Relaxed structures: P42/mnm IrO2(110) on P63/mmc Sm(0001)

4 cells of IrO2(110) on 7 of Sm(0001), with [001] along [1-100]; the film is strained by +0.5% and −0.4% in the plane and +0.3% along its normal. The learned potential PET-MAD placed the film on the substrate, for up to three pairs of terminations. DFT then relaxed up to 6 Å on each side of the interface, with the rest of the substrate held and the rest of the film rigid, and the same atoms of each slab alone.

The interface (32 Ir, 64 O and 28 Sm atoms), relaxed in r2SCAN+rVV10:
124
Lattice="0 6.2897 0 -12.7097 -3.1448 0 0 0 35.84" pbc="T T F"
Sm -12.708 -1.056 6.971
Sm -9.077 -1.056 6.971
Sm -5.445 -1.056 6.971
Sm -10.892 2.089 6.971
Sm -7.261 2.089 6.971
Sm -3.63 2.089 6.971
Sm -1.814 5.234 6.971
Sm -12.704 -3.144 9.756
Sm -10.889 0.001 9.756
Sm -7.257 0.001 9.756
Sm -3.626 0.001 9.756
Sm -9.073 3.146 9.756
Sm -5.442 3.146 9.756
Sm -1.81 3.146 9.756
Sm -5.389 1.036 12.619
Sm -12.67 1.075 12.608
Sm -1.867 1.057 12.623
Sm -7.24 4.217 12.626
Sm -11.023 -2.095 12.67
Sm -3.567 4.2 12.702
Sm -8.988 1.076 12.857
O -8.974 1.08 15.051
Sm -10.598 -0.167 16.05
Sm -9.816 2.954 16.047
Sm -1.224 3.097 15.97
Sm -5.502 3.156 15.969
Sm -0.462 -0.061 16.064
Sm -7.244 0.024 16.137
Sm -3.919 -0.022 16.127
O -2.328 1.457 17.047
O -2.342 4.735 17.049
O -8.774 -1.538 17.07
O -4.341 3.125 18.03
O -6.764 3.1 18.057
Ir -11.909 -1.655 18.222
Ir -11.916 1.498 18.161
Ir -5.545 1.521 18.198
O -0.447 3.068 18.244
Ir -5.57 4.702 18.238
O -10.72 -0.053 18.294
O -0.405 -0.071 18.316
O -10.659 3.056 18.275
O -6.787 -0.005 18.384
O -4.335 -0.04 18.4
Ir -2.431 3.099 18.441
Ir -2.36 -0.05 18.492
Ir -8.767 0.092 18.457
Ir -8.664 3.012 18.463
O -8.717 -1.597 19.633
O -2.418 1.541 19.658
O -8.706 1.553 19.695
O -2.425 4.654 19.658
O -11.923 1.531 20.337
O -11.913 -1.608 20.352
O -5.554 1.564 20.37
O -5.559 4.663 20.375
Ir -8.734 -1.605 21.578
Ir -11.91 -0.034 21.566
O -9.958 -0.035 21.575
O -7.513 -0.037 21.601
Ir -5.558 -0.033 21.577
O -3.606 -0.037 21.595
O -1.157 -0.04 21.569
Ir -8.734 1.543 21.62
Ir -2.381 1.537 21.603
Ir -11.913 3.109 21.565
O -9.958 3.115 21.585
O -7.509 3.114 21.593
Ir -5.557 3.111 21.586
O -3.606 3.106 21.599
O -1.156 3.107 21.588
Ir -2.384 4.675 21.603
O -11.913 -1.607 22.799
O -11.913 1.538 22.799
O -5.558 1.538 22.799
O -5.558 4.683 22.799
O -8.737 -1.607 23.538
O -8.737 1.538 23.538
O -2.382 1.538 23.538
O -2.382 4.683 23.538
Ir -11.915 -1.604 24.768
O -10.691 -0.032 24.767
Ir -8.738 -0.035 24.762
O -6.785 -0.034 24.775
O -4.336 -0.032 24.767
Ir -2.383 -0.034 24.762
O -0.43 -0.034 24.775
Ir -11.915 1.541 24.768
Ir -5.56 1.541 24.768
O -10.691 3.112 24.767
Ir -8.738 3.11 24.762
O -6.785 3.111 24.775
O -4.336 3.112 24.767
Ir -2.383 3.11 24.762
O -0.43 3.111 24.775
Ir -5.56 4.686 24.768
O -8.753 -1.606 25.964
O -8.753 1.539 25.964
O -2.398 1.539 25.964
O -2.398 4.684 25.964
O -11.906 -1.602 26.713
O -11.906 1.543 26.713
O -5.551 1.543 26.713
O -5.551 4.688 26.713
Ir -8.732 -1.601 27.882
Ir -8.732 1.543 27.882
Ir -2.378 1.543 27.882
Ir -2.378 4.688 27.882
Ir -11.909 -0.03 27.969
O -9.944 -0.031 28.016
O -7.52 -0.029 28.003
Ir -5.554 -0.03 27.969
O -3.589 -0.031 28.016
O -1.165 -0.029 28.003
Ir -11.909 3.115 27.969
O -9.944 3.114 28.016
O -7.52 3.116 28.003
Ir -5.554 3.115 27.969
O -3.589 3.114 28.016
O -1.165 3.116 28.003
O -11.925 -1.602 29.12
O -11.925 1.543 29.12
O -5.57 1.543 29.12
O -5.57 4.688 29.12

The strained slab of P42/mnm IrO2(110) alone (32 Ir and 64 O atoms), relaxed in r2SCAN+rVV10:
96
Lattice="0 6.2897 0 -12.7097 -3.1448 0 0 0 25.6" pbc="T T F"
O -8.684 -1.579 6.854
O -8.684 1.566 6.854
O -2.329 1.566 6.854
O -2.33 4.711 6.854
O -10.642 -0.007 8.008
Ir -8.682 -0.007 8.022
O -6.723 -0.007 8.005
O -4.287 -0.007 8.008
Ir -2.327 -0.007 8.022
O -0.368 -0.007 8.005
O -10.642 3.138 8.008
Ir -8.682 3.138 8.022
O -6.723 3.138 8.005
O -4.287 3.138 8.008
Ir -2.327 3.138 8.022
O -0.368 3.138 8.005
Ir -11.86 -1.579 8.103
Ir -11.859 1.566 8.103
Ir -5.505 1.566 8.103
Ir -5.505 4.71 8.103
O -8.684 -1.579 9.258
O -8.684 1.566 9.258
O -2.329 1.566 9.258
O -2.329 4.71 9.258
O -11.875 -1.58 10.01
O -11.875 1.564 10.01
O -5.521 1.564 10.01
O -5.521 4.709 10.01
Ir -8.688 -1.58 11.204
Ir -11.866 -0.008 11.216
O -9.909 -0.007 11.204
O -7.469 -0.009 11.209
Ir -5.511 -0.008 11.216
O -3.554 -0.007 11.204
O -1.114 -0.009 11.208
Ir -8.688 1.565 11.204
Ir -2.334 1.565 11.204
Ir -11.866 3.137 11.216
O -9.908 3.138 11.203
O -7.469 3.136 11.208
Ir -5.511 3.137 11.216
O -3.554 3.138 11.203
O -1.115 3.136 11.208
Ir -2.334 4.71 11.204
O -11.865 -1.581 12.431
O -11.865 1.564 12.431
O -5.51 1.564 12.431
O -5.51 4.709 12.431
O -8.689 -1.58 13.17
O -8.689 1.564 13.17
O -2.334 1.565 13.17
O -2.334 4.709 13.17
Ir -11.867 -1.578 14.4
O -10.643 -0.006 14.398
Ir -8.69 -0.008 14.393
O -6.737 -0.008 14.406
O -4.288 -0.006 14.398
Ir -2.335 -0.008 14.393
O -0.382 -0.008 14.406
Ir -11.867 1.567 14.4
Ir -5.512 1.567 14.4
O -10.643 3.139 14.398
Ir -8.69 3.137 14.393
O -6.737 3.137 14.406
O -4.288 3.139 14.398
Ir -2.335 3.137 14.393
O -0.382 3.137 14.406
Ir -5.512 4.712 14.4
O -8.705 -1.58 15.595
O -8.705 1.565 15.595
O -2.35 1.565 15.595
O -2.35 4.71 15.595
O -11.858 -1.576 16.345
O -11.858 1.569 16.345
O -5.503 1.569 16.345
O -5.503 4.714 16.345
Ir -8.684 -1.575 17.514
Ir -8.684 1.57 17.514
Ir -2.33 1.57 17.514
Ir -2.33 4.714 17.514
Ir -11.861 -0.003 17.601
O -9.896 -0.005 17.648
O -7.472 -0.003 17.635
Ir -5.506 -0.003 17.601
O -3.541 -0.005 17.648
O -1.117 -0.003 17.635
Ir -11.861 3.141 17.601
O -9.896 3.14 17.648
O -7.472 3.142 17.635
Ir -5.506 3.141 17.601
O -3.541 3.14 17.648
O -1.117 3.142 17.635
O -11.877 -1.576 18.752
O -11.877 1.569 18.752
O -5.522 1.569 18.752
O -5.522 4.714 18.752
